Relaxed point defects in Ba2SiS4 (P21/m)

Each is one defect in a periodic cell, named by the atoms that it adds and removes. Nearby atoms may have rearranged, and its site needn't be the most stable one. Unless it was free, the lattice is the bulk crystal's, which may come from another functional.

K in place of one Ba atom (Ba15KS32Si8, charge -1), relaxed in r2SCAN+rVV10:
56
Lattice="-3.755 6.727 -8.351 -3.755 -6.727 -8.351 -13.1833 0 0.1642" pbc="T T T"
S -14.771 0.001 -14.753
S -8.207 -0.021 -14.834
Si -13.604 -1.681 -14.257
Si -7.029 -1.689 -14.343
Ba -10.178 -1.682 -12.793
S -11.121 1.678 -12.765
Ba -16.798 -1.667 -12.721
S -17.672 1.68 -12.659
S -6.75 -1.678 -12.21
Ba -7.633 1.685 -12.238
S -13.332 -1.675 -12.132
Ba -14.27 1.683 -12.093
Si -10.843 1.677 -10.639
Si -17.42 1.681 -10.545
S -16.266 -3.357 -10.099
S -9.669 -3.369 -10.139
S -9.674 -0.003 -10.142
S -9.678 3.361 -10.141
S -16.25 -0.001 -10.039
S -16.25 3.362 -10.036
S -6.025 -5.053 -9.559
S -6.034 1.675 -9.57
S -12.619 -5.058 -9.488
S -12.625 1.672 -9.481
Ba -5.498 -1.701 -9.032
Ba -5.497 5.064 -9.032
Ba -12.159 -1.717 -8.947
Ba -12.156 5.077 -8.946
Ba -8.56 -5.048 -7.594
Ba -8.568 1.679 -7.595
K -15.157 -5.058 -7.519
Ba -15.174 1.683 -7.477
S -8.069 -1.672 -7.068
S -8.069 5.049 -7.066
S -14.676 -1.577 -6.976
S -14.678 4.962 -6.976
S -4.442 -3.344 -6.491
S -4.467 0.01 -6.471
S -4.461 3.354 -6.471
S -11.011 -3.369 -6.407
S -11.026 -0.007 -6.403
S -11.023 3.367 -6.403
Si -3.274 -1.67 -5.996
Si -9.849 -1.683 -5.909
Ba -13.044 -1.708 -4.372
Ba -6.422 -1.692 -4.446
S -7.361 1.676 -4.415
S -13.977 1.682 -4.342
S -2.996 -1.679 -3.862
S -9.575 -1.688 -3.783
Ba -3.92 1.683 -3.827
Ba -10.52 1.679 -3.735
Si -7.097 1.677 -2.284
Si -13.668 1.679 -2.212
S -12.512 -0.014 -1.754
S -5.909 -0.001 -1.792

K in place of one Ba atom (Ba15KS32Si8, charge +1), loosely relaxed in r2SCAN+rVV10:
56
Lattice="-3.755 6.727 -8.351 -3.755 -6.727 -8.351 -13.1833 0 0.1642" pbc="T T T"
S -8.251 0.536 -14.898
S -14.77 0.03 -14.736
Si -6.888 -1.349 -14.339
Si -13.607 -1.658 -14.245
Ba -16.737 -1.586 -12.697
Ba -10.254 -1.535 -12.733
S -11.094 1.678 -12.65
S -17.673 1.679 -12.536
S -6.756 -1.44 -12.245
S -13.355 -1.665 -12.111
Ba -14.245 1.679 -12.038
Ba -7.608 1.687 -11.94
Si -10.828 1.676 -10.519
Si -17.381 1.677 -10.425
S -9.605 -3.368 -10.242
S -16.364 -3.369 -10.148
S -9.648 -0.005 -10.03
S -9.654 3.362 -10.025
S -16.237 -0.028 -9.934
S -16.236 3.381 -9.928
S -6.169 -5.053 -9.739
S -12.539 -5.054 -9.56
S -12.623 1.667 -9.393
S -5.946 1.673 -9.354
Ba -5.663 -1.781 -9.194
Ba -5.66 5.134 -9.191
Ba -12.085 -1.763 -8.947
Ba -12.087 5.122 -8.946
K -14.931 -5.043 -7.678
Ba -8.611 -5.05 -7.623
Ba -15.149 1.671 -7.488
Ba -8.576 1.677 -7.511
S -14.626 -1.884 -6.99
S -8.065 -1.719 -7.037
S -8.062 5.094 -7.038
S -14.626 5.263 -6.991
S -4.495 -3.897 -6.548
S -4.541 -0.557 -6.547
S -4.535 3.917 -6.544
S -11.011 -3.4 -6.388
S -11.044 -0.035 -6.387
S -11.038 3.395 -6.389
Si -3.134 -2.011 -5.988
Si -9.856 -1.707 -5.895
S -7.324 1.676 -4.502
Ba -6.498 -1.837 -4.379
S -14.071 1.683 -4.437
Ba -12.981 -1.792 -4.345
Ba -4.013 1.68 -4.022
S -2.999 -1.912 -3.895
S -9.601 -1.7 -3.761
Ba -10.535 1.681 -3.741
Si -7.042 1.676 -2.378
Si -13.757 1.678 -2.304
S -5.847 -0.004 -1.891
S -12.609 -0.002 -1.801
